Relaxed surfaces of NbO2 (P42/mnm)

Miller indices refer to the conventional cell with roughly a = 5.0 Å, c = 2.9 Å. A slab's termination, or an adsorbate's site, needn't be the most stable one. Unless it was free, the lattice is the bulk crystal's, which may come from another functional.

A (100) slab with H added as an adsorbate (1 H, 16 Nb and 32 O atoms), relaxed in RPBE with the first 24 atoms held:
49
Lattice="5.8558 4.9984 0 -5.8558 4.9984 0 0 0 24.3894" pbc="T T F"
O -4.392 4.425 6.074
O -1.464 4.425 6.074
O 1.464 4.425 6.074
O 4.392 4.425 6.074
Nb -2.928 4.862 7.271
Nb 0 4.862 7.271
Nb 2.928 4.862 7.271
Nb 0 9.861 7.271
O -4.392 6.105 8.007
O -1.464 6.105 8.007
O 1.464 6.105 8.007
O 4.392 6.105 8.007
O -2.928 3.51 8.593
O 0 3.51 8.593
O 2.928 3.51 8.593
O 0 8.509 8.593
Nb -1.464 2.363 9.722
Nb 1.464 2.363 9.722
Nb -1.464 7.362 9.722
Nb 1.464 7.362 9.722
O 0 1.216 10.698
O -2.928 6.214 10.698
O 0 6.214 10.698
O 2.928 6.214 10.698
O -1.443 3.712 11.178
O 1.443 3.712 11.178
O -1.441 8.711 11.187
O 1.441 8.711 11.187
Nb -2.901 4.856 12.165
Nb 0 4.876 12.188
Nb 2.901 4.856 12.165
Nb 0 9.842 12.19
O -4.365 6.016 13.276
O -1.511 6.02 13.277
O 1.511 6.02 13.277
O 4.365 6.016 13.276
O -2.948 3.627 13.825
O 2.948 3.627 13.825
O 0 3.726 13.941
O 0 8.595 13.927
Nb -1.448 2.393 14.546
Nb 1.448 2.393 14.546
Nb -1.542 7.34 14.656
Nb 1.542 7.34 14.656
O 0 6.746 15.685
O -2.957 7.045 15.918
O 2.957 7.045 15.918
O 0 1.858 15.97
H 0 1.519 16.881

A (100) slab (16 Nb and 32 O atoms), relaxed in RPBE with the first 24 atoms held:
48
Lattice="5.8558 4.9984 0 -5.8558 4.9984 0 0 0 24.3894" pbc="T T F"
O -4.392 4.425 6.074
O -1.464 4.425 6.074
O 1.464 4.425 6.074
O 4.392 4.425 6.074
Nb -2.928 4.862 7.271
Nb 0 4.862 7.271
Nb 2.928 4.862 7.271
Nb 0 9.861 7.271
O -4.392 6.105 8.007
O -1.464 6.105 8.007
O 1.464 6.105 8.007
O 4.392 6.105 8.007
O -2.928 3.51 8.593
O 0 3.51 8.593
O 2.928 3.51 8.593
O 0 8.509 8.593
Nb -1.464 2.363 9.722
Nb 1.464 2.363 9.722
Nb -1.464 7.362 9.722
Nb 1.464 7.362 9.722
O 0 1.216 10.698
O -2.928 6.214 10.698
O 0 6.214 10.698
O 2.928 6.214 10.698
O -1.476 3.716 11.179
O 1.476 3.716 11.179
O -1.473 8.712 11.186
O 1.473 8.712 11.186
Nb 0 4.857 12.143
Nb -2.948 4.87 12.187
Nb 2.948 4.87 12.187
Nb 0 9.845 12.193
O -4.408 5.997 13.29
O -1.451 5.995 13.27
O 1.451 5.995 13.27
O 4.408 5.997 13.29
O 0 3.685 13.833
O 0 8.551 13.807
O -2.95 3.573 13.894
O 2.95 3.573 13.894
Nb -1.345 2.384 14.622
Nb 1.345 2.384 14.622
Nb -1.498 7.306 14.629
Nb 1.498 7.306 14.629
O -2.927 6.743 15.704
O 2.927 6.743 15.704
O 0 6.957 15.81
O 0 2.198 16.019
